Relaxed surfaces of WOs (Pmma)

Miller indices refer to the conventional cell with roughly a = 4.5 Å, b = 2.8 Å, c = 4.8 Å. A slab's termination, or an adsorbate's site, needn't be the most stable one. Unless it was free, the lattice is the bulk crystal's, which may come from another functional.

A (100) slab (8 Os and 8 W atoms), relaxed in r2SCAN:
16
Lattice="2.7959 0 0 0 4.7854 0 0 0 30.417" pbc="T T F"
Os 0 1.588 7.444
W 1.398 3.972 7.468
W 1.398 0.849 9.591
Os 0 3.258 9.577
Os 0 1.546 11.866
W 1.398 3.934 11.852
W 1.398 0.856 14.092
Os 0 3.252 14.072
Os 0 1.534 16.345
W 1.398 3.929 16.325
W 1.398 0.851 18.565
Os 0 3.239 18.551
Os 0 1.528 20.84
W 1.398 3.937 20.826
W 1.398 0.813 22.949
Os 0 3.198 22.973

A (001) slab (6 Os and 6 W atoms), relaxed in r2SCAN:
12
Lattice="2.7959 0 0 0 4.4792 0 0 0 27.3965" pbc="T T F"
Os 0 1.12 7.456
W 1.398 3.359 8.099
W 1.398 1.12 9.743
Os 0 3.359 10.445
Os 0 1.12 12.159
W 1.398 3.359 12.849
W 1.398 1.12 14.547
Os 0 3.359 15.237
Os 0 1.12 16.952
W 1.398 3.359 17.653
W 1.398 1.12 19.297
Os 0 3.359 19.94

A (011) slab (12 Os and 12 W atoms), relaxed in r2SCAN:
24
Lattice="4.4792 0 0 0 5.5423 0 0 0 27.6677" pbc="T T F"
Os 1.12 2.69 7.508
W 1.12 5.458 7.521
W 3.359 1.5 8.24
Os 3.359 4.277 8.156
Os 1.12 1.254 9.789
W 1.12 4.068 9.818
Os 3.359 2.776 10.587
W 3.359 5.518 10.639
W 1.12 2.683 12.209
Os 1.12 5.448 12.227
Os 3.359 1.399 13.02
W 3.359 4.154 13.069
W 1.12 1.289 14.599
Os 1.12 4.044 14.648
Os 3.359 5.537 15.44
W 3.359 2.76 15.458
W 1.12 5.467 17.028
Os 1.12 2.667 17.08
W 3.359 1.375 17.85
Os 3.359 4.189 17.878
W 1.12 3.942 19.427
Os 1.12 1.165 19.511
W 3.359 5.527 20.146
Os 3.359 2.752 20.16

A (111) slab (14 Os and 14 W atoms), relaxed in r2SCAN:
28
Lattice="5.2801 0 0 1.4805 5.3409 0 0 0 27.7994" pbc="T T F"
Os 2.204 5.242 7.415
W 1.055 2.514 7.473
W 3.461 0.53 7.69
Os 3.785 3.197 7.677
Os 5.837 4.173 9.467
W 5.045 1.497 9.574
Os 2.418 2.138 9.739
W 3.138 4.86 9.77
W 3.568 0.458 11.64
Os 4.339 3.169 11.597
Os 0.949 1.102 11.932
W 1.728 3.767 11.933
Os 2.859 2.117 13.752
W 3.598 4.775 13.787
Os 4.74 0.064 14.047
W 5.482 2.747 14.012
Os 1.37 1.079 15.867
W 2.072 3.755 15.867
W 4.031 1.723 16.16
Os 4.74 4.353 16.202
W 5.942 2.662 18.03
Os 5.181 0.043 18.06
W 2.554 0.685 18.225
Os 3.243 3.349 18.332
W 4.138 1.651 20.109
Os 5.295 4.325 20.123
W 2.745 5.008 20.326
Os 1.596 2.28 20.385
